Relaxed point defects in SiZn3Al6P4Se8 (I-42m)

Each is one defect in a periodic cell, named by the atoms that it adds and removes. Nearby atoms may have rearranged, and its site needn't be the most stable one. Unless it was free, the lattice is the bulk crystal's, which may come from another functional.

Si in place of one Se atom (Al24P16Se31Si5Zn12, charge -1, atomic moments summing to 0.4 μB), relaxed in r2SCAN:
88
Lattice="0 10.8798 0 10.8798 5.4399 0 2.7199 -2.7199 -16.6162" pbc="T T T"
Zn 5.444 0.011 -16.614
Si 2.74 8.161 -16.598
Si 8.158 8.187 -16.601
P 4.061 -1.402 -15.303
P 6.854 1.416 -15.329
P 4.043 4.046 -15.316
P 9.482 4.038 -15.321
P 12.288 6.843 -15.319
P 6.844 6.852 -15.307
P 9.482 9.498 -15.305
P 12.294 12.279 -15.307
Al 2.727 -0.002 -13.957
Al 5.448 2.724 -13.962
Al 10.885 2.723 -13.958
Al 8.165 5.439 -13.959
Al 10.879 8.16 -13.957
Al 8.161 10.895 -13.951
Al 2.722 5.435 -13.944
Al 5.45 8.16 -13.934
Se 4.195 1.252 -12.512
Se 6.697 4.188 -12.506
Se 12.137 4.189 -12.507
Se 4.194 6.684 -12.495
Se 9.633 6.687 -12.505
Se 6.7 9.635 -12.496
Se 12.129 9.62 -12.501
Se 9.634 12.136 -12.504
Zn 2.711 2.699 -11.17
Zn 8.163 2.713 -11.165
Zn 2.711 8.144 -11.166
Zn 8.157 8.149 -11.168
Se 6.731 1.27 -9.778
Se 4.121 4.127 -9.778
Se 9.577 4.136 -9.756
Se 6.731 6.731 -9.754
Se 12.16 6.72 -9.757
Se 4.13 9.576 -9.768
Se 12.139 12.167 -9.775
Se 9.569 9.561 -9.744
Al 2.704 -0.02 -8.311
Al 5.425 2.699 -8.336
Al 2.687 5.422 -8.331
Al 8.132 5.406 -8.3
Al 5.402 8.135 -8.306
Al 10.861 8.132 -8.295
Al 8.137 10.861 -8.302
Al 10.86 13.583 -8.302
Se 3.999 1.415 -6.882
Se 1.406 3.997 -6.866
Se 6.834 3.972 -6.902
Se 3.969 6.833 -6.904
Se 9.445 6.824 -6.853
Se 1.407 9.444 -6.865
Se 6.821 9.449 -6.863
Se 9.447 12.271 -6.853
Zn 10.871 5.413 -5.407
Zn 5.547 5.552 -5.449
Zn 10.859 10.839 -5.416
Zn 5.401 10.882 -5.427
Se 1.454 1.493 -4.107
Se 9.45 3.911 -4.102
Se 4 3.984 -4.135
Se 1.472 6.873 -4.109
Si 6.911 6.914 -4.134
Se 9.361 9.375 -4.086
Se 3.913 9.453 -4.107
Se 6.903 12.345 -4.112
Al 5.453 2.757 -2.671
Al 2.762 5.429 -2.673
Al 8.198 5.488 -2.723
Al 5.485 8.198 -2.721
Al 2.715 10.912 -2.656
Al 10.911 13.588 -2.657
Al 10.869 8.154 -2.64
Al 8.134 10.882 -2.642
P 1.327 4.13 -1.301
P 6.796 4.138 -1.31
P 9.587 6.742 -1.266
P 4.138 6.784 -1.314
P 1.335 9.569 -1.286
P 6.737 9.59 -1.263
P 4.132 12.228 -1.297
P 9.571 12.196 -1.295
Si 0.009 5.442 0.001
Si 5.454 5.451 -0.033
Zn 2.738 8.161 -0.004
Zn 8.159 8.163 -0.008
Zn 8.165 13.611 -0.003

Si in place of one P atom (Al24P15Se32Si5Zn12, charge -1), relaxed in r2SCAN:
88
Lattice="0 10.8798 0 10.8798 5.4399 0 2.7199 -2.7199 -16.6162" pbc="T T T"
Zn 5.439 0.006 -16.612
Si 4.067 -1.375 -15.315
P 6.852 1.411 -15.338
P 4.04 4.043 -15.321
P 9.513 4.036 -15.326
P 6.866 6.82 -15.312
P 12.27 6.868 -15.313
P 9.459 9.485 -15.327
P 12.277 12.261 -15.331
Al 5.442 2.714 -13.961
Al 10.904 2.708 -13.953
Al 2.723 5.448 -13.951
Al 8.19 5.427 -13.966
Al 10.873 8.183 -13.965
Al 8.14 10.878 -13.954
Al 2.712 0.006 -13.935
Al 5.445 8.145 -13.936
Se 4.19 1.288 -12.476
Se 6.71 4.187 -12.514
Se 12.095 4.186 -12.467
Se 4.206 6.636 -12.468
Se 9.647 6.695 -12.511
Se 6.716 9.623 -12.472
Se 12.122 9.642 -12.502
Se 9.624 12.127 -12.51
Zn 2.723 2.742 -11.174
Zn 8.169 2.719 -11.179
Zn 2.728 8.145 -11.219
Zn 8.184 8.165 -11.177
Se 6.751 6.739 -9.756
Se 12.18 6.746 -9.752
Se 4.137 9.571 -9.766
Se 12.185 12.183 -9.751
Se 6.742 1.302 -9.749
Se 9.579 4.145 -9.748
Se 4.147 4.152 -9.746
Se 9.601 9.581 -9.749
Al 2.725 -0.002 -8.321
Al 5.44 2.723 -8.308
Al 2.72 5.444 -8.305
Al 8.157 5.438 -8.304
Al 5.443 8.16 -8.32
Al 10.89 8.162 -8.3
Al 8.168 10.879 -8.315
Al 10.882 13.6 -8.311
Se 4.02 1.418 -6.866
Se 1.434 4.017 -6.853
Se 6.862 4.015 -6.858
Se 4.019 6.871 -6.865
Se 9.457 6.866 -6.864
Se 1.422 9.466 -6.871
Se 6.863 9.461 -6.872
Se 9.455 12.305 -6.865
Zn 5.43 5.44 -5.448
Zn 10.876 5.446 -5.444
Zn 5.434 10.874 -5.444
Zn 10.87 10.873 -5.447
Se 1.47 1.468 -4.116
Se 3.971 3.969 -4.119
Se 9.408 3.971 -4.128
Se 1.471 6.907 -4.146
Se 6.897 6.914 -4.133
Se 3.969 9.409 -4.118
Se 9.408 9.406 -4.118
Se 6.92 12.345 -4.135
Al 5.446 2.709 -2.674
Al 2.717 5.448 -2.671
Al 8.151 5.446 -2.682
Al 5.441 8.163 -2.667
Al 10.881 8.158 -2.656
Al 2.715 10.875 -2.655
Al 8.156 10.875 -2.668
Al 10.885 13.59 -2.684
P 1.323 4.139 -1.314
P 6.761 4.118 -1.312
P 9.55 6.745 -1.328
P 4.13 6.76 -1.302
P 1.312 9.538 -1.323
P 6.761 9.557 -1.299
P 4.13 12.202 -1.314
P 9.559 12.197 -1.311
Si 0.01 0.004 -0.004
Si 0.002 5.443 -0.003
Si 5.458 5.445 0.002
Zn 2.724 8.169 -0.001
Zn 8.189 8.164 -0.007
Si 5.43 10.877 -0.004
Zn 8.156 13.595 0.001

Si in place of one Zn atom (Al24P16Se32Si5Zn11, charge +2), relaxed in r2SCAN:
88
Lattice="0 10.8798 0 10.8798 5.4399 0 2.7199 -2.7199 -16.6162" pbc="T T T"
Si 8.163 2.73 -16.568
Si 2.715 8.156 -16.567
P 4.043 -1.396 -15.315
P 6.838 1.402 -15.314
P 4.093 4.098 -15.336
P 9.497 4.054 -15.314
P 6.787 6.788 -15.336
P 12.315 6.868 -15.32
P 9.442 9.454 -15.32
P 12.261 12.269 -15.318
Al 10.88 8.162 -13.96
Al 2.726 0.01 -13.934
Al 5.496 2.722 -13.911
Al 10.882 2.723 -13.92
Al 8.171 5.392 -13.914
Al 2.709 5.495 -13.915
Al 5.384 8.163 -13.911
Al 8.155 10.875 -13.935
Se 4.191 1.288 -12.516
Se 6.699 4.194 -12.469
Se 12.138 4.2 -12.498
Se 4.184 6.689 -12.467
Se 9.603 6.709 -12.528
Se 6.688 9.598 -12.518
Se 12.157 9.618 -12.53
Se 9.628 12.124 -12.5
Zn 2.724 2.73 -11.11
Zn 8.177 2.704 -11.109
Zn 2.712 8.18 -11.104
Zn 8.155 8.157 -11.109
Se 6.724 1.285 -9.757
Se 4.157 4.16 -9.753
Se 9.596 4.157 -9.757
Se 12.163 6.729 -9.764
Se 4.157 9.608 -9.758
Se 9.596 9.592 -9.763
Se 12.163 12.169 -9.756
Se 6.725 6.727 -9.746
Al 2.72 0.012 -8.311
Al 5.442 2.723 -8.305
Al 2.715 5.44 -8.307
Al 8.162 5.439 -8.303
Al 5.438 8.169 -8.308
Al 10.879 8.159 -8.31
Al 8.161 10.879 -8.313
Al 10.876 13.6 -8.308
Se 4.002 1.448 -6.856
Se 1.433 4.002 -6.859
Se 6.88 4.004 -6.855
Se 4.005 6.877 -6.864
Se 9.443 6.879 -6.856
Se 1.438 9.448 -6.87
Se 6.884 9.443 -6.862
Se 9.438 12.316 -6.86
Zn 5.439 5.442 -5.508
Zn 10.881 5.439 -5.511
Zn 5.456 10.898 -5.516
Zn 10.858 10.865 -5.507
Se 3.979 9.413 -4.153
Se 1.468 1.436 -4.099
Se 3.968 4.007 -4.103
Se 9.435 3.992 -4.093
Se 1.458 6.914 -4.149
Se 6.882 6.896 -4.091
Se 9.412 9.402 -4.118
Se 6.9 12.36 -4.118
Al 5.433 2.732 -2.681
Al 2.665 5.442 -2.708
Al 8.157 5.442 -2.657
Al 5.451 8.214 -2.705
Al 10.883 8.155 -2.682
Al 2.773 10.88 -2.706
Al 8.156 10.881 -2.698
Al 10.864 13.552 -2.704
P 1.323 4.123 -1.305
P 6.725 4.149 -1.294
P 9.594 6.734 -1.297
P 4.068 6.817 -1.283
P 1.369 9.505 -1.281
P 6.774 9.552 -1.302
P 4.116 12.202 -1.305
P 9.545 12.207 -1.304
Zn 2.72 2.725 0
Si 2.72 8.163 -0.001
Zn 8.202 8.164 -0.001
Si 5.441 10.876 -0.049
Si 10.878 10.886 -0.046
Zn 8.117 13.596 -0.002

Si in place of one Zn atom (Al24P16Se32Si5Zn11, charge +1, atomic moments summing to 0.3 μB), loosely relaxed in r2SCAN:
88
Lattice="0 10.8798 0 10.8798 5.4399 0 2.7199 -2.7199 -16.6162" pbc="T T T"
Zn 5.44 0.004 -16.614
Si 8.238 2.657 -16.594
Si 13.522 2.787 -16.593
Zn 10.869 5.479 -16.613
Zn 10.892 10.837 -16.613
P 4.114 4.114 -15.374
P 6.762 6.771 -15.375
P 4.018 -1.382 -15.321
P 6.863 1.387 -15.32
P 9.505 4.031 -15.312
P 12.311 6.868 -15.324
P 9.446 9.453 -15.323
P 12.254 12.29 -15.315
Al 5.506 2.735 -13.962
Al 8.153 5.388 -13.964
Al 2.725 5.498 -13.961
Al 5.374 8.151 -13.96
Al 10.881 8.162 -13.973
Al 2.724 0.017 -13.94
Al 10.882 2.722 -13.914
Al 8.156 10.868 -13.939
Se 9.602 6.69 -12.556
Se 12.161 9.631 -12.553
Se 4.212 1.295 -12.542
Se 6.689 4.204 -12.491
Se 12.14 4.205 -12.491
Se 4.19 6.685 -12.489
Se 6.676 9.585 -12.539
Se 9.622 12.121 -12.492
Zn 2.732 2.728 -11.163
Zn 8.155 8.144 -11.161
Zn 8.166 2.718 -11.147
Zn 2.72 8.175 -11.14
Se 6.731 1.297 -9.755
Se 4.146 4.149 -9.754
Se 9.586 4.154 -9.758
Se 6.733 6.731 -9.75
Se 12.174 6.745 -9.77
Se 4.154 9.6 -9.761
Se 9.583 9.578 -9.771
Se 12.172 12.175 -9.759
Al 2.719 0.011 -8.315
Al 5.441 2.725 -8.3
Al 2.717 5.442 -8.306
Al 8.16 5.44 -8.299
Al 5.439 8.166 -8.308
Al 10.877 8.161 -8.31
Al 8.161 10.877 -8.313
Al 10.878 13.603 -8.31
Se 4.01 1.433 -6.853
Se 1.423 4.014 -6.857
Se 4.01 6.873 -6.859
Se 9.455 6.867 -6.851
Se 1.429 9.46 -6.868
Se 6.866 9.456 -6.857
Se 9.454 12.305 -6.86
Se 6.867 4.018 -6.845
Zn 5.431 5.448 -5.46
Zn 10.885 5.44 -5.463
Zn 5.438 10.885 -5.46
Zn 10.874 10.879 -5.457
Se 1.465 1.446 -4.078
Se 3.97 4 -4.08
Se 9.44 3.985 -4.08
Se 1.473 6.92 -4.106
Se 6.878 6.903 -4.077
Se 3.962 9.405 -4.105
Se 9.407 9.409 -4.12
Se 6.907 12.355 -4.12
Al 5.446 2.719 -2.67
Al 8.156 5.441 -2.652
Al 2.706 5.459 -2.657
Al 5.428 8.179 -2.656
Al 10.87 8.169 -2.669
Al 2.73 10.865 -2.657
Al 8.156 10.881 -2.686
Al 10.89 13.587 -2.657
P 1.336 4.117 -1.303
P 6.804 4.069 -1.298
P 9.515 6.81 -1.302
P 6.749 9.572 -1.301
P 4.103 12.206 -1.304
P 9.572 12.188 -1.306
P 4.133 6.754 -1.21
P 1.307 9.567 -1.208
Si 2.72 8.16 -0.1
Si 0.018 5.44 -0.043
Si 5.42 10.882 -0.044

Si in place of one Al atom (Al23P16Se32Si5Zn12, charge +1), relaxed in r2SCAN:
88
Lattice="0 10.8798 0 10.8798 5.4399 0 2.7199 -2.7199 -16.6162" pbc="T T T"
Zn 5.442 5.448 -16.614
Si 8.163 8.16 -16.606
P 4.018 -1.351 -15.304
P 6.869 1.385 -15.318
P 4.042 4.035 -15.315
P 9.452 4.055 -15.317
P 12.307 6.79 -15.305
P 6.818 6.865 -15.307
P 9.506 9.457 -15.306
P 12.279 12.283 -15.316
Si 2.718 -0.004 -14.025
Al 5.461 2.709 -13.986
Al 10.867 2.736 -13.988
Al 2.723 5.442 -13.947
Al 8.12 5.443 -13.938
Al 10.876 8.126 -13.913
Al 5.449 8.193 -13.912
Al 8.201 10.878 -13.938
Se 4.122 1.169 -12.594
Se 12.2 4.27 -12.582
Se 6.657 4.165 -12.495
Se 4.192 6.705 -12.503
Se 9.611 6.664 -12.487
Se 12.138 9.613 -12.507
Se 6.714 9.655 -12.486
Se 9.671 12.157 -12.501
Zn 8.168 2.72 -11.162
Zn 2.68 2.699 -11.139
Zn 2.764 8.171 -11.136
Zn 8.166 8.162 -11.145
Se 6.734 1.302 -9.766
Se 4.142 4.121 -9.788
Se 9.59 4.147 -9.769
Se 6.733 6.736 -9.759
Se 9.591 9.587 -9.757
Se 12.176 12.196 -9.781
Se 12.161 6.714 -9.744
Se 4.157 9.606 -9.748
Al 2.72 0 -8.287
Al 5.44 2.72 -8.308
Al 2.721 5.439 -8.335
Al 8.162 5.442 -8.311
Al 5.445 8.16 -8.302
Al 10.877 8.163 -8.297
Al 8.157 10.878 -8.311
Al 10.879 13.605 -8.309
Se 4.013 1.437 -6.854
Se 1.426 4.034 -6.872
Se 6.865 4.016 -6.867
Se 4.01 6.857 -6.877
Se 9.452 6.863 -6.858
Se 1.429 9.444 -6.855
Se 6.865 9.459 -6.859
Se 9.45 12.311 -6.869
Zn 5.434 5.44 -5.455
Zn 10.873 5.429 -5.453
Zn 5.433 10.884 -5.45
Zn 10.875 10.896 -5.451
Se 1.467 1.463 -4.118
Se 3.968 3.971 -4.115
Se 9.411 3.958 -4.107
Se 1.468 6.924 -4.108
Se 6.906 6.911 -4.117
Se 3.972 9.41 -4.108
Se 9.409 9.416 -4.118
Se 6.906 12.349 -4.107
Al 5.436 2.723 -2.667
Al 2.725 5.45 -2.679
Al 8.151 5.431 -2.681
Al 5.444 8.161 -2.666
Al 10.881 8.161 -2.683
Al 2.721 10.881 -2.668
Al 8.157 10.878 -2.668
Al 10.881 13.601 -2.652
P 1.33 4.116 -1.309
P 6.76 4.119 -1.296
P 4.119 6.763 -1.297
P 9.552 6.761 -1.313
P 1.318 9.578 -1.279
P 6.764 9.56 -1.285
P 4.121 12.195 -1.288
P 9.562 12.184 -1.282
Zn 2.737 2.741 -0.008
Si 0.03 5.435 -0.011
Si 5.439 5.441 -0.009
Si 10.85 5.448 -0.008
Zn 8.149 8.135 -0.007
Zn 8.157 13.597 0
